Relaxed surfaces of ReMo11Al8N24 (Amm2)

Miller indices refer to the conventional cell with roughly a = 20.2 Å, b = 8.5 Å, c = 4.9 Å. A slab's termination, or an adsorbate's site, needn't be the most stable one. Unless it was free, the lattice is the bulk crystal's, which may come from another functional.

A (100) slab with Mo2N6Re beyond the crystal's formula (Al8Mo13N30Re2), relaxed in PBEsol:
53
Lattice="4.9031 0 0 -2.4473 4.2487 0 0 0 37.4016" pbc="T T F"
N 1.642 0.02 7.461
N -0.803 1.433 7.461
N 1.607 2.781 7.469
Mo 3.29 0 8.578
Re 0.801 1.386 8.612
Mo -1.642 2.851 8.578
N 1.704 0.016 9.931
N -0.837 1.484 9.931
N 1.588 2.747 9.935
Al 2.46 1.417 11.135
Al 0 2.838 11.135
N 3.192 0.001 12.373
N 0.858 1.484 12.377
N -1.593 2.766 12.373
Mo 1.595 0.001 13.669
Mo -0.795 1.383 13.669
Mo 1.657 2.867 13.669
N 3.191 0.001 14.969
N 0.858 1.485 14.97
N -1.592 2.766 14.969
Al 2.454 1.417 16.179
Al 0.003 2.834 16.179
N 1.713 0.001 17.403
N -0.854 1.485 17.403
N 1.598 2.765 17.403
Mo 3.308 0.001 18.701
Mo 0.8 1.383 18.701
Mo -1.65 2.867 18.701
N 1.713 0.001 19.999
N -0.854 1.485 19.999
N 1.598 2.765 19.998
Al 2.454 1.417 21.223
Al 0.003 2.834 21.223
N 3.191 0.001 22.432
N 0.858 1.485 22.432
N -1.592 2.766 22.432
Mo 1.595 0.001 23.733
Mo -0.795 1.383 23.733
Mo 1.657 2.867 23.732
N 3.192 0.001 25.029
N 0.858 1.484 25.024
N -1.593 2.766 25.029
Al 2.46 1.417 26.266
Al 0 2.838 26.266
N 1.704 0.016 27.47
N -0.837 1.484 27.47
N 1.588 2.747 27.466
Mo 3.29 0 28.824
Re 0.801 1.386 28.79
Mo -1.642 2.851 28.824
N 1.642 0.02 29.941
N -0.803 1.433 29.941
N 1.607 2.781 29.932

A (100) slab with Al2Mo4N12Re2 beyond the crystal's formula (Al18Mo26N60Re4), relaxed in PBEsol:
108
Lattice="4.9074 0 0 0 8.4899 0 0 0 39.9145" pbc="T T F"
Al 4.89 5.686 7.662
N 0.75 4.286 8.621
N 0.805 7.04 8.627
N 0.834 1.41 8.682
N 3.292 2.859 8.7
N 3.318 5.665 8.652
N 3.242 8.472 8.708
Re 1.615 0.001 9.831
Mo 4.107 1.399 9.835
Mo 1.657 2.844 9.822
Re 4.05 4.232 9.914
Mo 1.663 5.641 9.897
Mo 4.087 7.114 9.926
N 3.16 0.017 11.195
N 0.872 1.461 11.164
N 3.312 2.77 11.188
N 0.742 4.228 11.187
N 3.318 5.705 11.218
N 0.875 7.038 11.187
Al 2.452 1.423 12.392
Al 0.01 2.811 12.393
Al 0.006 5.659 12.408
Al 2.449 7.083 12.409
N 1.711 0.001 13.635
N 4.052 1.48 13.626
N 1.597 2.761 13.626
N 4.172 4.241 13.627
N 1.595 5.729 13.626
N 4.051 7.008 13.627
Mo 3.311 0 14.926
Mo 0.8 1.381 14.926
Mo 3.254 2.862 14.923
Mo 0.857 4.243 14.925
Mo 3.253 5.625 14.924
Mo 0.798 7.109 14.928
N 1.715 0 16.227
N 4.051 1.482 16.225
N 1.598 2.762 16.225
N 4.169 4.244 16.225
N 1.597 5.726 16.226
N 4.05 7.006 16.226
Al 2.455 1.415 17.439
Al 0.001 2.829 17.438
Al 0.001 5.659 17.438
Al 2.454 7.073 17.439
N 3.194 -0.001 18.659
N 0.858 1.482 18.658
N 3.312 2.761 18.658
N 0.74 4.244 18.658
N 3.312 5.727 18.659
N 0.858 7.006 18.659
Mo 1.598 -0.001 19.957
Mo 4.11 1.381 19.957
Mo 1.656 2.863 19.957
Mo 4.052 4.244 19.957
Mo 1.656 5.626 19.957
Mo 4.11 7.108 19.957
N 3.194 -0.001 21.256
N 0.858 1.482 21.256
N 3.312 2.761 21.256
N 0.74 4.244 21.256
N 3.312 5.727 21.256
N 0.858 7.006 21.256
Al 2.455 1.415 22.476
Al 0.001 2.829 22.476
Al 0.001 5.659 22.476
Al 2.454 7.073 22.476
N 1.715 0 23.687
N 4.051 1.482 23.689
N 1.598 2.762 23.69
N 4.169 4.244 23.69
N 1.597 5.726 23.689
N 4.05 7.006 23.688
Mo 3.311 0 24.989
Mo 0.8 1.381 24.988
Mo 3.254 2.862 24.992
Mo 0.857 4.243 24.99
Mo 3.253 5.625 24.99
Mo 0.798 7.109 24.987
N 1.711 0.001 26.28
N 4.052 1.48 26.288
N 1.597 2.761 26.288
N 4.172 4.241 26.287
N 1.595 5.729 26.289
N 4.051 7.008 26.287
Al 2.452 1.423 27.522
Al 0.01 2.811 27.522
Al 0.006 5.659 27.507
Al 2.449 7.083 27.505
N 3.16 0.017 28.719
N 3.312 2.77 28.727
N 0.742 4.228 28.728
N 3.318 5.705 28.696
N 0.875 7.038 28.727
N 0.872 1.461 28.75
Re 4.05 4.232 30.001
Mo 1.663 5.641 30.018
Mo 4.087 7.114 29.988
Re 1.615 0.001 30.083
Mo 4.107 1.399 30.08
Mo 1.657 2.844 30.092
N 0.834 1.41 31.232
N 3.292 2.859 31.215
N 3.242 8.472 31.207
N 0.75 4.286 31.294
N 3.318 5.665 31.263
N 0.805 7.04 31.287
Al 4.89 5.686 32.253

A (100) slab with Mo4N10Re2 beyond the crystal's formula (Al16Mo26N58Re4), relaxed in PBEsol:
104
Lattice="4.9031 0 0 -0.0086 8.4973 0 0 0 37.4016" pbc="T T F"
N 1.646 0.021 7.479
N 1.673 2.776 7.473
N 4.075 4.173 7.472
N 1.597 5.706 7.476
N 4.075 7.123 7.474
Mo 0.84 1.401 8.607
Re 3.231 2.891 8.611
Mo 0.823 4.246 8.597
Mo 3.242 5.664 8.573
Re 0.787 7.122 8.623
Mo 3.267 8.491 8.601
N 4.039 1.505 9.882
N 4.151 4.242 9.946
N 1.575 5.755 9.932
N 4.046 7.021 9.939
N 1.614 2.761 9.958
N 1.695 8.492 9.952
Al 2.465 1.411 11.138
Al 0.001 2.825 11.129
Al 4.89 5.658 11.139
Al 2.45 7.078 11.146
N 3.197 0 12.374
N 0.856 1.48 12.375
N 3.312 2.759 12.375
N 0.739 4.247 12.375
N 3.303 5.73 12.375
N 0.851 7.011 12.378
Mo 4.109 1.38 13.672
Mo 1.654 2.863 13.668
Mo 4.046 4.245 13.669
Mo 1.65 5.628 13.671
Mo 4.102 7.113 13.671
Mo 1.59 8.495 13.67
N 0.859 1.482 14.97
N 3.308 2.763 14.97
N 0.738 4.246 14.97
N 3.305 5.729 14.97
N 0.852 7.011 14.971
N 3.186 8.495 14.97
Al 2.453 1.414 16.181
Al 0.001 2.831 16.181
Al -0.003 5.662 16.181
Al 2.448 7.079 16.181
N 4.048 1.482 17.403
N 1.596 2.763 17.403
N 4.163 4.247 17.403
N 1.592 5.731 17.403
N 4.043 7.011 17.403
N 1.707 8.495 17.403
Mo 0.8 1.38 18.701
Mo 3.25 2.864 18.701
Mo 0.855 4.247 18.701
Mo 3.247 5.629 18.701
Mo 0.794 7.113 18.701
Mo 3.302 8.495 18.701
N 4.048 1.482 19.999
N 1.596 2.763 19.999
N 4.163 4.247 19.999
N 1.592 5.731 19.999
N 4.043 7.011 19.999
N 1.707 8.495 19.999
Al 2.453 1.414 21.221
Al 0.001 2.831 21.221
Al -0.003 5.662 21.221
Al 2.448 7.079 21.221
N 0.859 1.482 22.431
N 3.308 2.763 22.432
N 0.738 4.246 22.432
N 3.305 5.729 22.432
N 0.852 7.011 22.431
N 3.186 8.495 22.431
Mo 4.109 1.38 23.73
Mo 1.654 2.863 23.734
Mo 4.046 4.245 23.733
Mo 1.65 5.628 23.731
Mo 4.102 7.113 23.731
Mo 1.59 8.495 23.732
N 3.197 0 25.028
N 0.856 1.48 25.027
N 3.312 2.759 25.027
N 0.739 4.247 25.026
N 3.303 5.73 25.026
N 0.851 7.011 25.023
Al 2.465 1.411 26.264
Al 0.001 2.825 26.272
Al 4.89 5.658 26.262
Al 2.45 7.078 26.255
N 1.614 2.761 27.444
N 1.695 8.492 27.45
N 4.039 1.505 27.52
N 4.151 4.242 27.455
N 1.575 5.755 27.47
N 4.046 7.021 27.462
Mo 0.84 1.401 28.794
Re 3.231 2.891 28.79
Mo 0.823 4.246 28.804
Mo 3.242 5.664 28.829
Re 0.787 7.122 28.779
Mo 3.267 8.491 28.8
N 1.646 0.021 29.923
N 1.673 2.776 29.929
N 4.075 4.173 29.929
N 1.597 5.706 29.926
N 4.075 7.123 29.928

A (100) slab with Al6Mo9N18 beyond the crystal's formula (Al14Mo20N42Re), relaxed in PBEsol:
77
Lattice="4.9031 0 0 -2.4473 4.2487 0 0 0 49.8548" pbc="T T F"
Al 2.453 1.415 7.579
N 3.239 0.027 8.532
N 0.858 1.427 8.532
N 3.263 2.79 8.532
Mo -0.783 1.396 9.79
Mo 1.637 2.868 9.79
Mo -0.845 4.228 9.79
N 3.194 0.003 11.103
N 0.86 1.478 11.103
N 3.305 2.764 11.103
Al 2.453 1.415 12.29
Al 0.002 2.831 12.293
N 4.048 1.483 13.536
N 1.598 2.762 13.537
N -0.734 4.247 13.536
Mo 0.799 1.381 14.831
Mo 3.252 2.864 14.831
Mo 0.86 4.247 14.831
N 4.048 1.482 16.137
N 1.598 2.763 16.137
N -0.735 4.247 16.137
Al 2.453 1.414 17.327
Al 0.002 2.831 17.327
N 0.859 1.484 18.571
N 3.311 2.762 18.571
N 0.742 4.247 18.571
Mo 4.107 1.38 19.867
Mo 1.657 2.865 19.867
Mo -0.853 4.247 19.867
N 0.857 1.481 21.175
N 3.31 2.764 21.179
N 0.744 4.247 21.179
Al 2.455 1.415 22.354
Al 0.002 2.833 22.354
N 1.719 0.019 23.626
N -0.84 1.498 23.626
N 1.583 2.738 23.622
Mo 3.322 0.003 24.927
Re 0.792 1.368 24.927
Mo -1.654 2.879 24.927
N 1.719 0.019 26.229
N -0.84 1.498 26.229
N 1.583 2.738 26.233
Al 2.455 1.415 27.501
Al 0.002 2.833 27.501
N 0.857 1.481 28.68
N 3.31 2.764 28.676
N 0.744 4.247 28.676
Mo 4.107 1.38 29.988
Mo 1.657 2.865 29.988
Mo -0.853 4.247 29.988
N 0.859 1.484 31.284
N 3.311 2.762 31.284
N 0.742 4.247 31.284
Al 2.453 1.414 32.528
Al 0.002 2.831 32.528
N 4.048 1.482 33.718
N 1.598 2.763 33.718
N -0.735 4.247 33.718
Mo 0.799 1.381 35.024
Mo 3.252 2.864 35.024
Mo 0.86 4.247 35.024
N 4.048 1.483 36.318
N 1.598 2.762 36.318
N -0.734 4.247 36.318
Al 2.453 1.415 37.564
Al 0.002 2.831 37.561
N 3.194 0.003 38.751
N 0.86 1.478 38.752
N 3.305 2.764 38.752
Mo -0.783 1.396 40.064
Mo 1.637 2.868 40.064
Mo -0.845 4.228 40.065
N 3.239 0.027 41.323
N 0.858 1.427 41.323
N 3.263 2.79 41.323
Al 2.453 1.415 42.276

A (100) slab with Al10Mo18N36 beyond the crystal's formula (Al26Mo40N84Re2), relaxed in PBEsol:
152
Lattice="4.9031 0 0 -0.0086 8.4973 0 0 0 49.8548" pbc="T T F"
Al 4.873 5.67 7.602
N 0.764 4.294 8.528
N 0.788 7.028 8.529
N 0.811 1.442 8.623
N 3.269 2.869 8.646
N 3.297 5.688 8.558
N 3.234 8.474 8.65
Mo 4.096 1.4 9.708
Mo 1.642 2.862 9.737
Mo 1.598 8.491 9.745
Mo 4.039 4.246 9.831
Mo 1.659 5.647 9.803
Mo 4.076 7.122 9.832
N 3.176 0.015 11.113
N 0.859 1.481 11.082
N 3.296 2.757 11.107
N 0.754 4.242 11.103
N 3.294 5.728 11.136
N 0.85 7.026 11.107
Al 2.446 1.418 12.268
Al 0.004 2.819 12.268
Al 0 5.663 12.284
Al 2.438 7.094 12.286
N 1.709 0.001 13.548
N 4.048 1.481 13.544
N 1.593 2.764 13.543
N 4.163 4.247 13.541
N 1.588 5.734 13.544
N 4.041 7.014 13.546
Mo 3.308 0 14.833
Mo 0.797 1.382 14.834
Mo 3.248 2.865 14.83
Mo 0.852 4.248 14.833
Mo 3.244 5.63 14.833
Mo 0.79 7.115 14.836
N 1.712 0 16.142
N 4.046 1.484 16.14
N 1.594 2.765 16.139
N 4.159 4.248 16.139
N 1.59 5.731 16.141
N 4.04 7.013 16.141
Al 2.45 1.416 17.32
Al -0.002 2.832 17.32
Al -0.006 5.664 17.321
Al 2.445 7.081 17.321
N 3.19 0 18.575
N 0.856 1.485 18.575
N 3.306 2.763 18.574
N 0.734 4.248 18.575
N 3.303 5.733 18.575
N 0.85 7.011 18.574
Mo 1.595 -0.001 19.869
Mo 4.105 1.382 19.869
Mo 1.652 2.866 19.869
Mo 4.042 4.248 19.869
Mo 1.649 5.63 19.869
Mo 4.099 7.115 19.869
N 3.192 0 21.182
N 0.854 1.483 21.182
N 3.304 2.766 21.177
N 0.736 4.248 21.182
N 3.302 5.731 21.182
N 0.849 7.015 21.177
Al 2.45 1.414 22.35
Al 0 2.832 22.35
Al -0.006 5.662 22.35
Al 2.447 7.08 22.35
N 4.032 1.507 23.624
N 1.608 2.749 23.628
N 4.166 4.227 23.629
N 1.576 5.756 23.624
N 4.056 6.998 23.628
N 1.71 8.476 23.629
Mo 0.795 1.369 24.927
Re 3.241 2.876 24.927
Mo 0.865 4.243 24.927
Mo 3.242 5.617 24.927
Re 0.785 7.124 24.927
Mo 3.312 8.492 24.927
N 4.032 1.507 26.231
N 1.608 2.749 26.226
N 4.166 4.227 26.226
N 1.576 5.756 26.231
N 4.056 6.998 26.226
N 1.71 8.476 26.226
Al 2.45 1.414 27.505
Al 0 2.832 27.505
Al -0.006 5.662 27.505
Al 2.447 7.08 27.505
N 3.192 0 28.673
N 0.854 1.483 28.673
N 3.304 2.766 28.677
N 0.736 4.248 28.673
N 3.302 5.731 28.673
N 0.849 7.015 28.678
Mo 1.595 -0.001 29.986
Mo 4.105 1.382 29.986
Mo 1.652 2.866 29.986
Mo 4.042 4.248 29.986
Mo 1.649 5.63 29.986
Mo 4.099 7.115 29.986
N 3.19 0 31.28
N 0.856 1.485 31.28
N 3.306 2.763 31.28
N 0.734 4.248 31.28
N 3.303 5.733 31.28
N 0.85 7.011 31.28
Al 2.45 1.416 32.534
Al -0.002 2.832 32.535
Al -0.006 5.664 32.534
Al 2.445 7.081 32.534
N 1.712 0 33.713
N 4.046 1.484 33.715
N 1.594 2.765 33.715
N 4.159 4.248 33.716
N 1.59 5.731 33.714
N 4.04 7.013 33.714
Mo 3.308 0 35.021
Mo 0.797 1.382 35.021
Mo 3.248 2.865 35.025
Mo 0.852 4.248 35.022
Mo 3.244 5.63 35.022
Mo 0.79 7.115 35.019
N 1.709 0.001 36.307
N 4.048 1.481 36.311
N 1.593 2.764 36.312
N 4.163 4.247 36.314
N 1.588 5.734 36.311
N 4.041 7.014 36.309
Al 2.446 1.418 37.587
Al 0.004 2.819 37.586
Al 0 5.663 37.571
Al 2.438 7.094 37.569
N 3.176 0.015 38.742
N 3.296 2.757 38.748
N 3.294 5.728 38.719
N 0.85 7.026 38.747
N 0.859 1.481 38.773
N 0.754 4.242 38.752
Mo 4.039 4.246 40.024
Mo 4.076 7.122 40.023
Mo 4.096 1.4 40.147
Mo 1.642 2.862 40.117
Mo 1.659 5.647 40.052
Mo 1.598 8.491 40.109
N 0.811 1.442 41.232
N 3.269 2.869 41.209
N 3.234 8.474 41.205
N 0.764 4.294 41.327
N 3.297 5.688 41.297
N 0.788 7.028 41.325
Al 4.873 5.67 42.253

A (100) slab with Al2Mo2N6Re beyond the crystal's formula (Al10Mo13N30Re2), relaxed in PBEsol:
55
Lattice="4.9031 0 0 -2.4473 4.2487 0 0 0 39.9145" pbc="T T F"
Al -0.006 2.852 7.512
N -0.784 1.469 8.611
N 1.577 2.806 8.614
N -0.786 4.227 8.614
Mo 3.298 0.017 9.868
Re 0.815 1.38 9.865
Mo 3.246 2.853 9.869
N 1.704 0.012 11.178
N -0.827 1.489 11.177
N 1.582 2.75 11.181
Al 2.456 1.415 12.41
Al 0.001 2.835 12.411
N 3.19 0 13.618
N 0.858 1.483 13.623
N 3.31 2.763 13.618
Mo -0.796 1.382 14.922
Mo 1.657 2.865 14.922
Mo -0.852 4.248 14.922
N 0.858 1.484 16.223
N -1.592 2.763 16.223
N 0.742 4.248 16.223
Al 2.454 1.415 17.441
Al 0.002 2.832 17.441
N 1.713 0 18.657
N -0.855 1.484 18.657
N 1.598 2.763 18.657
Mo 0.799 1.382 19.957
Mo -1.651 2.865 19.957
Mo 0.86 4.248 19.957
N 1.713 0 21.258
N -0.855 1.484 21.258
N 1.598 2.763 21.258
Al 2.454 1.415 22.474
Al 0.002 2.832 22.474
N 0.858 1.484 23.691
N -1.592 2.763 23.692
N 0.742 4.248 23.692
Mo -0.796 1.382 24.992
Mo 1.657 2.865 24.992
Mo -0.852 4.248 24.992
N 3.19 0 26.296
N 0.858 1.483 26.292
N 3.31 2.763 26.296
Al 2.456 1.415 27.504
Al 0.001 2.835 27.504
N 1.704 0.012 28.736
N -0.827 1.489 28.738
N 1.582 2.75 28.733
Mo 3.298 0.017 30.046
Re 0.815 1.38 30.05
Mo 3.246 2.853 30.046
N -0.784 1.469 31.303
N 1.577 2.806 31.3
N -0.786 4.227 31.3
Al -0.006 2.852 32.402
